Relaxed structures: P63/mmc Ti2AlC(0001) on P21/c Mg3P2O8(011)

14 cells of Ti2AlC(0001) on 2 of Mg3P2O8(011), with [1-100] along [100]; the film is strained by +4.4% and −4.8% in the plane and +0.3% along its normal. The learned potential PET-MAD placed the film on the substrate, for up to three pairs of terminations. DFT then relaxed up to 6 Å on each side of the interface, with the rest of the substrate held and the rest of the film rigid, and the same atoms of each slab alone.

The interface (28 Al, 28 C, 48 Mg, 128 O, 32 P and 56 Ti atoms), relaxed in r2SCAN+rVV10:
320
Lattice="5.07 0 0 -1.0412 22.1554 0 0 0 50.4" pbc="T T F"
O 1.07 3.239 7.188
O 0.55 14.317 7.188
Mg 4.545 2.599 8.118
O 1.568 5.566 8.143
Mg 4.024 13.677 8.118
O 1.047 16.643 8.143
P 1.59 4.057 8.373
P 1.07 15.135 8.373
O 3.035 3.645 8.764
O 2.515 14.723 8.764
O 4.354 0.876 8.926
O 3.833 11.954 8.926
Mg 0.912 6.877 9.294
Mg 0.391 17.954 9.294
O 0.615 3.669 9.537
O 0.095 14.746 9.537
O 4.203 6.221 9.98
O 2.358 8.016 10.014
O -0.215 8.538 9.982
O 3.682 17.299 9.98
O 1.837 19.093 10.014
O -0.736 19.616 9.982
P 4.372 0.793 10.439
P 3.851 11.871 10.439
Mg 4.024 4.168 10.541
P 3.751 7.594 10.505
Mg 3.503 15.246 10.541
P 3.231 18.672 10.505
Mg 1.254 9.693 10.707
Mg 0.734 20.771 10.707
O 0.721 0.405 10.928
O 0.2 11.483 10.928
O 2.827 10.844 10.988
O 2.306 21.922 10.988
O 3.885 2.12 11.111
O 3.365 13.198 11.111
O 2.429 4.826 11.664
O 1.909 15.904 11.664
Mg 2.187 1.356 11.877
Mg 1.667 12.434 11.877
O 3.72 7.566 12.048
O 3.199 18.643 12.048
O -0.015 4.789 12.34
O -0.536 15.867 12.34
O 1.087 9.29 12.649
O 0.566 20.367 12.649
P 1.406 4.385 12.725
P 0.885 15.463 12.725
O 1.443 2.858 12.914
O 0.922 13.936 12.914
Mg 3.578 5.827 13.094
Mg 3.058 16.905 13.094
Mg 4.47 8.615 13.516
Mg 3.949 19.693 13.516
O 2.077 0.481 13.713
O 1.556 11.559 13.713
P 1.579 10.037 13.912
P 1.059 21.115 13.912
O 1.91 5.089 14.014
O 1.39 16.167 14.014
O 2.994 9.629 14.309
O 2.473 20.706 14.309
O 4.352 6.915 14.539
O 3.831 17.992 14.539
Mg 1.313 1.979 14.704
Mg 0.793 13.057 14.704
O 0.553 9.618 14.973
O 0.033 20.695 14.973
O 4.706 1.15 15.491
O 4.185 12.227 15.491
O 0.159 3.511 15.588
O -0.361 14.589 15.588
O 2.789 2.85 15.651
O 2.268 13.928 15.651
P 4.203 2.487 16.09
Mg 1.754 4.662 16.081
P 4.375 6.837 16.072
Mg 4.029 10.2 16.081
P 3.683 13.564 16.09
Mg 1.234 15.739 16.081
P 3.854 17.914 16.072
Mg 3.508 21.278 16.081
O 0.719 6.473 16.511
O 0.199 17.551 16.511
O 3.349 5.812 16.574
O 2.828 16.89 16.574
O 3.872 8.174 16.671
O 3.352 19.251 16.671
O 2.434 10.783 17.189
O 1.914 21.861 17.189
Mg 2.195 7.344 17.458
Mg 1.674 18.422 17.458
O 4.227 2.408 17.623
O 3.706 13.486 17.623
O -0.007 10.772 17.853
O -0.527 21.85 17.853
O 1.598 4.234 18.148
O 1.077 15.312 18.148
P 1.408 10.364 18.25
P 0.887 21.442 18.25
O 1.431 8.842 18.449
O 0.911 19.92 18.449
Mg 4.109 0.708 18.646
Mg 3.588 11.786 18.646
Mg -0.08 3.515 19.038
Mg -0.6 14.593 19.038
O 2.077 6.459 19.234
O 1.556 17.536 19.234
P 2.1 4.937 19.433
P 1.58 16.015 19.433
O 1.911 11.067 19.535
O 1.39 22.144 19.535
O 3.515 4.529 19.831
O 2.994 15.606 19.831
O 4.872 1.815 20.061
O 4.352 12.892 20.061
Mg 1.313 7.957 20.225
Mg 0.793 19.035 20.225
O 1.074 4.517 20.495
O 0.553 15.595 20.495
O 4.706 7.127 21.012
O 4.185 18.205 21.012
O 0.159 9.489 21.109
O -0.361 20.566 21.109
O 2.789 8.828 21.173
O 2.268 19.905 21.173
P 4.895 1.736 21.594
Mg 4.549 5.1 21.602
P 4.203 8.464 21.611
Mg 1.754 10.639 21.602
P 4.375 12.814 21.594
Mg 4.029 16.178 21.602
P 3.683 19.542 21.611
Mg 1.234 21.717 21.602
O 1.24 1.373 22.032
O 0.719 12.451 22.032
O 3.869 0.712 22.096
O 3.349 11.79 22.096
O 4.393 3.073 22.192
O 3.872 14.151 22.192
O 2.955 5.683 22.71
O 2.434 16.761 22.71
Mg 2.715 2.244 22.98
Mg 2.195 13.321 22.98
O 4.227 8.386 23.144
O 3.706 19.464 23.144
O 0.514 5.672 23.374
O -0.007 16.75 23.374
O 1.598 10.211 23.67
O 1.077 21.289 23.67
P 1.929 5.264 23.771
P 1.408 16.341 23.771
O 1.952 3.742 23.971
O 1.431 14.819 23.971
Mg 4.109 6.686 24.167
Mg 3.588 17.764 24.167
Mg -0.077 9.451 24.598
Mg -0.629 20.537 24.619
O 2.551 1.367 24.779
O 2.037 12.437 24.772
O 2.417 6.023 25.027
P 2.09 10.912 24.958
O 1.895 17.099 25.027
P 1.54 21.995 24.97
O 3.515 10.52 25.355
O 2.953 21.589 25.405
O -0.272 7.766 25.684
Mg 1.207 13.934 25.737
O -0.798 18.832 25.708
Mg 1.736 2.879 25.755
O 1.075 10.466 26.024
O 0.498 21.572 26.021
O 0.539 4.525 26.437
O 0.008 15.555 26.413
O -0.485 13.174 26.539
O 0.056 2.143 26.608
O 3.168 3.819 26.746
O 2.64 14.859 26.731
Mg 1.599 16.686 26.932
Mg 2.135 5.66 26.958
P 4.638 3.539 27.135
Mg 4.531 11.03 27.113
P 4.109 14.561 27.103
P -0.313 7.7 27.236
Mg 3.973 22.076 27.19
P -0.844 18.744 27.26
O 3.7 6.679 27.705
O 1.104 7.319 27.723
O 3.179 17.689 27.701
O 4.263 9.04 27.819
O 0.566 18.323 27.751
O 3.738 20.071 27.865
O 3.627 0.717 28.514
O 3.165 11.651 28.47
O 4.787 3.622 28.642
O 4.282 14.605 28.605
O 1.146 0.562 28.737
O 0.683 11.628 28.655
Mg 2.615 8.041 28.925
Mg 2.098 18.77 29.068
P 1.981 11.246 29.322
P 2.458 0.649 29.472
Mg 4.935 1.935 29.497
Mg -0.599 12.934 29.49
O 2.043 9.786 29.851
O 2.475 1.943 30.392
O 1.62 21.662 30.528
O 2.113 12.054 30.671
Ti 3.52 4.033 31.948
Ti 0.887 5.675 31.913
Ti 0.692 8.832 31.886
Ti 3.124 10.463 31.923
Ti 2.801 16.769 31.916
Ti 0.226 18.327 31.935
Ti 3.632 0.897 32.03
Ti 1.049 2.417 32.032
Ti 3.341 7.204 31.976
Ti 2.983 13.517 32.008
Ti 0.336 15.129 31.954
Ti 2.68 19.93 31.955
Ti 0.09 21.479 31.995
Ti 0.516 12.038 32.068
C 1.791 4.077 33.032
C 4.068 8.822 33.026
C 1.115 16.744 33.049
C 4.38 2.501 33.131
C 4.25 5.633 33.051
C 1.613 7.246 33.05
C 1.446 10.392 33.072
C 1.264 13.594 33.133
C 3.72 15.177 33.062
C 3.586 18.324 33.05
C 0.983 19.904 33.069
C 3.449 21.469 33.119
C 1.908 0.881 33.155
C 3.861 11.989 33.156
Ti 0.086 4.092 34.244
Ti 2.538 5.647 34.234
Ti -0.085 7.236 34.224
Ti 2.373 8.816 34.212
Ti -0.276 10.384 34.239
Ti 2.032 15.184 34.249
Ti -0.581 16.752 34.231
Ti 1.892 18.321 34.23
Ti 0.187 0.901 34.294
Ti 2.68 2.502 34.282
Ti 2.18 11.976 34.304
Ti -0.445 13.597 34.285
Ti -0.723 19.888 34.25
Ti 1.758 21.463 34.285
Al 3.493 0.943 36.521
Al 0.884 2.525 36.521
Al 3.345 4.108 36.521
Al 0.735 5.69 36.521
Al 3.196 7.273 36.521
Al 0.587 8.855 36.521
Al 3.047 10.438 36.521
Al 0.438 12.02 36.521
Al 2.898 13.603 36.521
Al 0.289 15.185 36.521
Al 2.75 16.768 36.521
Al 0.14 18.351 36.521
Al 2.601 19.933 36.521
Al -0.009 21.516 36.521
Ti 0.138 0.93 38.78
Ti 2.599 2.513 38.78
Ti -0.01 4.095 38.78
Ti 2.45 5.678 38.78
Ti -0.159 7.261 38.78
Ti 2.301 8.843 38.78
Ti -0.308 10.426 38.78
Ti 2.153 12.008 38.78
Ti -0.457 13.591 38.78
Ti 2.004 15.173 38.78
Ti -0.605 16.756 38.78
Ti 1.855 18.338 38.78
Ti -0.754 19.921 38.78
Ti 1.706 21.503 38.78
C 1.84 0.929 39.93
C 4.301 2.512 39.93
C 1.692 4.094 39.93
C 4.152 5.677 39.93
C 1.543 7.259 39.93
C 4.003 8.842 39.93
C 1.394 10.424 39.93
C 3.855 12.007 39.93
C 1.245 13.589 39.93
C 3.706 15.172 39.93
C 1.097 16.755 39.93
C 3.557 18.337 39.93
C 0.948 19.92 39.93
C 3.409 21.502 39.93
Ti 3.542 0.927 41.089
Ti 0.932 2.51 41.089
Ti 3.393 4.092 41.089
Ti 0.784 5.675 41.089
Ti 3.244 7.257 41.089
Ti 0.635 8.84 41.089
Ti 3.095 10.422 41.089
Ti 0.486 12.005 41.089
Ti 2.947 13.588 41.089
Ti 0.337 15.17 41.089
Ti 2.798 16.753 41.089
Ti 0.189 18.335 41.089
Ti 2.649 19.918 41.089
Ti 0.04 21.5 41.089
Al 0.198 0.903 43.329
Al 2.659 2.486 43.329
Al 0.049 4.068 43.329
Al 2.51 5.651 43.329
Al -0.099 7.233 43.329
Al 2.361 8.816 43.329
Al -0.248 10.399 43.329
Al 2.212 11.981 43.329
Al -0.397 13.564 43.329
Al 2.064 15.146 43.329
Al -0.546 16.729 43.329
Al 1.915 18.311 43.329
Al -0.694 19.894 43.329
Al 1.766 21.476 43.329

The strained slab of P63/mmc Ti2AlC(0001) alone (28 Al, 28 C and 56 Ti atoms), relaxed in r2SCAN+rVV10:
112
Lattice="5.07 0 0 -1.0412 22.1554 0 0 0 25.6" pbc="T T F"
Ti 3.641 0.945 7.11
Ti 1.031 2.527 7.11
Ti 3.492 4.11 7.11
Ti 0.883 5.692 7.11
Ti 3.343 7.275 7.11
Ti 0.734 8.857 7.11
Ti 3.194 10.44 7.11
Ti 0.585 12.022 7.11
Ti 3.046 13.605 7.11
Ti 0.436 15.188 7.11
Ti 2.897 16.77 7.11
Ti 0.288 18.352 7.11
Ti 2.748 19.935 7.11
Ti 0.139 21.518 7.11
C 1.936 0.948 8.232
C 4.397 2.53 8.232
C 1.787 4.113 8.232
C 4.248 5.695 8.232
C 1.638 7.278 8.232
C 4.099 8.86 8.232
C 1.49 10.443 8.232
C 3.95 12.025 8.232
C 1.341 13.608 8.232
C 3.802 15.19 8.232
C 1.192 16.773 8.232
C 3.653 18.355 8.232
C 1.044 19.938 8.232
C 3.504 21.52 8.232
Ti 0.234 0.947 9.408
Ti 2.695 2.53 9.408
Ti 0.086 4.112 9.408
Ti 2.546 5.695 9.408
Ti -0.063 7.277 9.408
Ti 2.398 8.86 9.408
Ti -0.212 10.442 9.408
Ti 2.249 12.025 9.408
Ti -0.361 13.607 9.408
Ti 2.1 15.19 9.408
Ti -0.509 16.773 9.408
Ti 1.951 18.355 9.408
Ti -0.658 19.938 9.408
Ti 1.803 21.52 9.408
Al 3.539 0.979 11.678
Al 0.929 2.562 11.678
Al 3.39 4.144 11.678
Al 0.78 5.727 11.678
Al 3.241 7.309 11.678
Al 0.632 8.892 11.678
Al 3.092 10.474 11.678
Al 0.483 12.057 11.678
Al 2.944 13.64 11.678
Al 0.334 15.222 11.678
Al 2.795 16.805 11.678
Al 0.186 18.387 11.678
Al 2.646 19.97 11.678
Al 0.037 21.552 11.678
Ti 0.184 0.967 13.936
Ti 2.644 2.55 13.936
Ti 0.035 4.132 13.936
Ti 2.496 5.715 13.936
Ti -0.114 7.297 13.936
Ti 2.347 8.88 13.936
Ti -0.263 10.462 13.936
Ti 2.198 12.045 13.936
Ti -0.411 13.627 13.936
Ti 2.049 15.21 13.936
Ti -0.56 16.792 13.936
Ti 1.901 18.375 13.936
Ti -0.709 19.957 13.936
Ti 1.752 21.54 13.936
C 1.886 0.966 15.086
C 4.346 2.548 15.086
C 1.737 4.131 15.086
C 4.198 5.713 15.086
C 1.588 7.296 15.086
C 4.049 8.878 15.086
C 1.44 10.461 15.086
C 3.9 12.043 15.086
C 1.291 13.626 15.086
C 3.751 15.209 15.086
C 1.142 16.791 15.086
C 3.603 18.374 15.086
C 0.993 19.956 15.086
C 3.454 21.539 15.086
Ti 3.587 0.964 16.245
Ti 0.978 2.546 16.245
Ti 3.438 4.129 16.245
Ti 0.829 5.711 16.245
Ti 3.29 7.294 16.245
Ti 0.68 8.877 16.245
Ti 3.141 10.459 16.245
Ti 0.531 12.041 16.245
Ti 2.992 13.624 16.245
Ti 0.383 15.207 16.245
Ti 2.843 16.789 16.245
Ti 0.234 18.372 16.245
Ti 2.695 19.954 16.245
Ti 0.085 21.537 16.245
Al 0.243 0.94 18.485
Al 2.704 2.522 18.485
Al 0.095 4.105 18.485
Al 2.555 5.688 18.485
Al -0.054 7.27 18.485
Al 2.407 8.853 18.485
Al -0.203 10.435 18.485
Al 2.258 12.018 18.485
Al -0.351 13.6 18.485
Al 2.109 15.183 18.485
Al -0.5 16.765 18.485
Al 1.96 18.348 18.485
Al -0.649 19.93 18.485
Al 1.812 21.513 18.485

The interface (28 Al, 28 C, 48 Mg, 128 O, 32 P and 56 Ti atoms), relaxed in r2SCAN+rVV10:
320
Lattice="5.07 0 0 -1.0412 22.1554 0 0 0 50.4" pbc="T T F"
O 1.07 3.239 7.075
O 0.55 14.317 7.075
Mg 4.545 2.599 8.005
O 1.568 5.566 8.03
Mg 4.024 13.677 8.005
O 1.047 16.643 8.03
P 1.59 4.057 8.26
P 1.07 15.135 8.26
O 3.035 3.645 8.651
O 2.515 14.723 8.651
O 4.354 0.876 8.813
O 3.833 11.954 8.813
Mg 0.912 6.877 9.181
Mg 0.391 17.954 9.181
O 0.615 3.669 9.424
O 0.095 14.746 9.424
O 4.203 6.221 9.867
O 2.358 8.016 9.9
O -0.215 8.538 9.869
O 3.682 17.299 9.867
O 1.837 19.093 9.9
O -0.736 19.616 9.869
P 4.372 0.793 10.325
P 3.851 11.871 10.325
Mg 4.024 4.168 10.428
P 3.751 7.594 10.392
Mg 3.503 15.246 10.428
P 3.231 18.672 10.392
Mg 1.254 9.693 10.594
Mg 0.734 20.771 10.594
O 0.721 0.405 10.815
O 0.2 11.483 10.815
O 2.827 10.844 10.875
O 2.306 21.922 10.875
O 3.885 2.12 10.998
O 3.365 13.198 10.998
O 2.429 4.826 11.551
O 1.909 15.904 11.551
Mg 2.187 1.356 11.764
Mg 1.667 12.434 11.764
O 3.72 7.566 11.935
O 3.199 18.643 11.935
O -0.015 4.789 12.227
O -0.536 15.867 12.227
O 1.087 9.29 12.536
O 0.566 20.367 12.536
P 1.406 4.385 12.612
P 0.885 15.463 12.612
O 1.443 2.858 12.801
O 0.922 13.936 12.801
Mg 3.578 5.827 12.981
Mg 3.058 16.905 12.981
Mg 4.47 8.615 13.403
Mg 3.949 19.693 13.403
O 2.077 0.481 13.6
O 1.556 11.559 13.6
P 1.579 10.037 13.799
P 1.059 21.115 13.799
O 1.91 5.089 13.9
O 1.39 16.167 13.9
O 2.994 9.629 14.196
O 2.473 20.706 14.196
O 4.352 6.915 14.426
O 3.831 17.992 14.426
Mg 1.313 1.979 14.59
Mg 0.793 13.057 14.59
O 0.553 9.618 14.86
O 0.033 20.695 14.86
O 4.706 1.15 15.378
O 4.185 12.227 15.378
O 2.789 2.85 15.538
O 0.159 3.511 15.474
O 2.268 13.928 15.538
O -0.361 14.589 15.474
P 4.203 2.487 15.977
Mg 1.754 4.662 15.968
P 4.375 6.837 15.959
Mg 4.029 10.2 15.968
P 3.683 13.564 15.977
Mg 1.234 15.739 15.968
P 3.854 17.914 15.959
Mg 3.508 21.278 15.968
O 0.719 6.473 16.397
O 0.199 17.551 16.397
O 3.349 5.812 16.461
O 2.828 16.89 16.461
O 3.872 8.174 16.558
O 3.352 19.251 16.558
O 2.434 10.783 17.075
O 1.914 21.861 17.075
Mg 2.195 7.344 17.345
Mg 1.674 18.422 17.345
O 4.227 2.408 17.509
O 3.706 13.486 17.509
O -0.007 10.772 17.739
O -0.527 21.85 17.739
O 1.598 4.234 18.035
O 1.077 15.312 18.035
P 1.408 10.364 18.137
P 0.887 21.442 18.137
O 1.431 8.842 18.336
O 0.911 19.92 18.336
Mg 4.109 0.708 18.533
Mg 3.588 11.786 18.533
Mg -0.08 3.515 18.924
Mg -0.6 14.593 18.924
O 2.077 6.459 19.121
O 1.556 17.536 19.121
P 2.1 4.937 19.32
P 1.58 16.015 19.32
O 1.911 11.067 19.422
O 1.39 22.144 19.422
O 3.515 4.529 19.717
O 2.994 15.606 19.717
O 4.872 1.815 19.947
O 4.352 12.892 19.947
Mg 1.313 7.957 20.112
Mg 0.793 19.035 20.112
O 1.074 4.517 20.381
O 0.553 15.595 20.381
O 4.706 7.127 20.899
O 4.185 18.205 20.899
O 0.159 9.489 20.996
O -0.361 20.566 20.996
O 2.789 8.828 21.06
O 2.268 19.905 21.06
P 4.895 1.736 21.48
Mg 4.549 5.1 21.489
P 4.203 8.464 21.498
Mg 1.754 10.639 21.489
P 4.375 12.814 21.48
Mg 4.029 16.178 21.489
P 3.683 19.542 21.498
Mg 1.234 21.717 21.489
O 1.24 1.373 21.919
O 0.719 12.451 21.919
O 3.869 0.712 21.983
O 3.349 11.79 21.983
O 4.393 3.073 22.079
O 3.872 14.151 22.079
O 2.955 5.683 22.597
O 2.434 16.761 22.597
Mg 2.715 2.244 22.867
Mg 2.195 13.321 22.867
O 4.227 8.386 23.031
O 3.706 19.464 23.031
O 0.514 5.672 23.261
O -0.007 16.75 23.261
O 1.598 10.211 23.556
O 1.077 21.289 23.556
P 1.929 5.264 23.658
P 1.408 16.341 23.658
O 1.952 3.742 23.857
O 1.431 14.819 23.857
Mg 4.109 6.686 24.054
Mg 3.588 17.764 24.054
Mg -0.072 9.448 24.487
Mg -0.59 20.524 24.496
O 2.588 1.356 24.655
O 2.065 12.446 24.66
P 2.083 10.92 24.843
P 1.576 21.986 24.846
O 2.427 6.007 24.92
O 1.89 17.11 24.916
O 3.5 10.489 25.225
O 2.996 21.576 25.236
O -0.193 7.716 25.536
O -0.786 18.831 25.616
Mg 1.815 2.858 25.651
Mg 1.322 13.97 25.686
O 1.045 10.489 25.894
O 0.551 21.551 25.91
O 0.123 2.072 26.417
O 0.642 4.438 26.434
O -0.409 13.23 26.382
O 0.157 15.585 26.55
O 3.269 3.77 26.633
O 2.775 14.964 26.573
Mg 2.227 5.576 26.848
Mg 4.478 11.121 26.931
Mg 1.714 16.763 26.885
Mg 5.047 0.02 26.984
P 4.718 3.424 27.052
P -0.228 7.649 27.083
P 4.185 14.559 27.063
P -0.801 18.821 27.17
O 3.769 6.641 27.573
O 1.166 7.212 27.574
O 4.345 8.994 27.637
O 3.221 17.819 27.702
O 0.631 18.497 27.666
O 3.756 20.174 27.72
O 2.837 11.727 27.919
O 3.481 0.574 28.085
Mg 2.685 8.124 28.523
O 4.83 3.396 28.559
O 0.403 11.684 28.623
O 4.18 14.454 28.571
O 1.015 0.525 28.693
Mg 2.131 19.368 28.785
P 1.81 11.164 28.911
O 1.794 9.674 29.064
P 2.447 0.37 29.165
Mg 4.01 12.755 29.424
Mg 4.777 1.794 29.57
O 1.619 21.131 29.862
O 2.761 1.532 30.167
O 2.343 11.82 30.239
Al 1.706 20.93 31.85
Al 1.853 17.841 31.937
Al 2.609 1.963 31.963
Al -0.013 3.712 32.013
Al 2.442 5.231 31.991
Al -0.145 6.769 31.988
Al 2.362 8.234 31.995
Al -0.349 9.746 32.035
Al 2.136 11.611 32.017
Al 2.043 14.758 32.045
Al -0.57 16.229 32.027
Al -0.774 19.338 31.99
Al 0.083 0.29 32.103
Al -0.424 13.3 32.12
Ti 3.444 0.429 34.171
Ti 0.84 2.037 34.203
Ti 3.302 3.622 34.187
Ti 0.709 5.209 34.239
Ti 0.567 8.341 34.236
Ti 3.004 9.939 34.194
Ti 0.385 11.54 34.181
Ti 2.858 13.148 34.23
Ti 2.727 16.305 34.242
Ti 0.124 17.857 34.24
Ti 2.576 19.43 34.223
Ti -0.023 20.998 34.194
Ti 3.175 6.771 34.253
Ti 0.276 14.732 34.285
C 4.215 2.024 35.347
C 1.756 0.448 35.359
C 1.61 3.611 35.374
C 4.076 5.185 35.39
C 1.472 6.776 35.409
C 3.929 8.367 35.391
C 1.313 9.95 35.365
C 3.769 11.535 35.359
C 1.161 13.117 35.393
C 3.632 14.709 35.412
C 1.034 16.299 35.422
C 3.49 17.875 35.399
C 0.881 19.44 35.387
C 3.339 21.021 35.358
Ti 0.057 0.451 36.504
Ti 2.519 2.029 36.506
Ti -0.096 3.606 36.516
Ti 2.374 5.187 36.536
Ti -0.237 6.78 36.541
Ti 2.226 8.374 36.532
Ti -0.387 9.958 36.515
Ti 2.069 11.533 36.512
Ti -0.538 13.109 36.532
Ti 1.788 17.877 36.547
Ti -0.824 19.458 36.53
Ti 1.634 21.035 36.513
Ti 1.932 14.703 36.553
Ti -0.681 16.296 36.553
Al 3.375 0.488 38.808
Al 0.766 2.07 38.808
Al 3.226 3.653 38.808
Al 0.617 5.235 38.808
Al 3.078 6.818 38.808
Al 0.468 8.4 38.808
Al 2.929 9.983 38.808
Al 0.319 11.566 38.808
Al 2.78 13.148 38.808
Al 0.171 14.731 38.808
Al 2.631 16.313 38.808
Al 0.022 17.896 38.808
Al 2.483 19.478 38.808
Al -0.127 21.061 38.808
Ti 0.025 0.471 41.07
Ti 2.485 2.053 41.07
Ti -0.124 3.636 41.07
Ti 2.337 5.218 41.07
Ti -0.273 6.801 41.07
Ti 2.188 8.383 41.07
Ti -0.422 9.966 41.07
Ti 2.039 11.549 41.07
Ti -0.57 13.131 41.07
Ti 1.89 14.714 41.07
Ti -0.719 16.296 41.07
Ti 1.742 17.879 41.07
Ti -0.868 19.461 41.07
Ti 1.593 21.044 41.07
C 1.728 0.468 42.223
C 4.189 2.05 42.223
C 1.579 3.633 42.223
C 4.04 5.215 42.223
C 1.431 6.798 42.223
C 3.891 8.38 42.223
C 1.282 9.963 42.223
C 3.743 11.546 42.223
C 1.133 13.128 42.223
C 3.594 14.711 42.223
C 0.985 16.293 42.223
C 3.445 17.876 42.223
C 0.836 19.458 42.223
C 3.296 21.041 42.223
Ti 3.428 0.467 43.372
Ti 0.819 2.049 43.372
Ti 3.279 3.632 43.372
Ti 0.67 5.214 43.372
Ti 3.13 6.797 43.372
Ti 0.521 8.379 43.372
Ti 2.982 9.962 43.372
Ti 0.372 11.544 43.372
Ti 2.833 13.127 43.372
Ti 0.223 14.709 43.372
Ti 2.684 16.292 43.372
Ti 0.075 17.874 43.372
Ti 2.535 19.457 43.372
Ti -0.074 21.039 43.372

The strained slab of P63/mmc Ti2AlC(0001) alone (28 Al, 28 C and 56 Ti atoms), relaxed in r2SCAN+rVV10:
112
Lattice="5.07 0 0 -1.0412 22.1554 0 0 0 25.6" pbc="T T F"
Al 0.144 0.434 7.111
Al 2.604 2.017 7.111
Al -0.005 3.599 7.111
Al 2.456 5.18 7.111
Al -0.154 6.764 7.111
Al 2.307 8.346 7.111
Al -0.303 9.93 7.111
Al 2.158 11.512 7.111
Al -0.451 13.094 7.111
Al 2.009 14.677 7.111
Al -0.6 16.259 7.111
Al 1.861 17.842 7.111
Al -0.749 19.424 7.111
Al 1.712 21.007 7.111
Ti 3.48 0.45 9.337
Ti 0.871 2.032 9.337
Ti 3.331 3.614 9.337
Ti 0.722 5.197 9.337
Ti 3.182 6.779 9.337
Ti 0.573 8.362 9.336
Ti 3.034 9.945 9.337
Ti 0.424 11.527 9.337
Ti 2.885 13.11 9.337
Ti 0.275 14.692 9.337
Ti 2.736 16.275 9.337
Ti 0.127 17.857 9.337
Ti 2.587 19.44 9.337
Ti -0.022 21.023 9.337
C 1.783 0.449 10.504
C 4.243 2.031 10.504
C 1.634 3.614 10.504
C 4.095 5.196 10.504
C 1.485 6.779 10.503
C 3.946 8.361 10.503
C 1.336 9.944 10.503
C 3.797 11.526 10.503
C 1.188 13.109 10.503
C 3.648 14.691 10.504
C 1.039 16.274 10.504
C 3.5 17.857 10.504
C 0.89 19.439 10.503
C 3.351 21.021 10.503
Ti 0.081 0.451 11.646
Ti 2.541 2.033 11.646
Ti -0.068 3.616 11.646
Ti 2.392 5.199 11.646
Ti -0.217 6.781 11.646
Ti 2.244 8.364 11.645
Ti -0.366 9.946 11.645
Ti 2.095 11.529 11.646
Ti -0.514 13.111 11.646
Ti 1.946 14.694 11.646
Ti -0.663 16.276 11.646
Ti 1.798 17.859 11.646
Ti -0.812 19.442 11.646
Ti 1.649 21.024 11.646
Al 3.408 0.477 13.922
Al 0.799 2.059 13.922
Al 3.26 3.642 13.922
Al 0.65 5.224 13.922
Al 3.111 6.807 13.922
Al 0.501 8.389 13.922
Al 2.962 9.972 13.922
Al 0.353 11.554 13.922
Al 2.813 13.137 13.922
Al 0.204 14.72 13.922
Al 2.665 16.302 13.922
Al 0.055 17.885 13.922
Al 2.516 19.467 13.922
Al -0.093 21.05 13.922
Ti 0.058 0.46 16.184
Ti 2.518 2.042 16.184
Ti -0.091 3.625 16.184
Ti 2.37 5.207 16.184
Ti -0.24 6.79 16.184
Ti 2.221 8.372 16.184
Ti -0.388 9.955 16.184
Ti 2.072 11.537 16.184
Ti -0.537 13.12 16.184
Ti 1.923 14.703 16.184
Ti -0.686 16.285 16.184
Ti 1.775 17.867 16.184
Ti -0.835 19.45 16.184
Ti 1.626 21.033 16.184
C 1.762 0.457 17.337
C 4.222 2.039 17.337
C 1.613 3.622 17.337
C 4.073 5.204 17.337
C 1.464 6.787 17.337
C 3.925 8.369 17.337
C 1.315 9.952 17.337
C 3.776 11.534 17.337
C 1.166 13.117 17.337
C 3.627 14.7 17.337
C 1.018 16.282 17.337
C 3.478 17.864 17.337
C 0.869 19.447 17.337
C 3.33 21.03 17.337
Ti 3.461 0.455 18.486
Ti 0.852 2.038 18.486
Ti 3.312 3.62 18.486
Ti 0.703 5.203 18.486
Ti 3.164 6.785 18.486
Ti 0.554 8.368 18.486
Ti 3.015 9.951 18.486
Ti 0.405 11.533 18.486
Ti 2.866 13.116 18.486
Ti 0.257 14.698 18.486
Ti 2.717 16.281 18.486
Ti 0.108 17.863 18.486
Ti 2.569 19.446 18.486
Ti -0.041 21.028 18.486
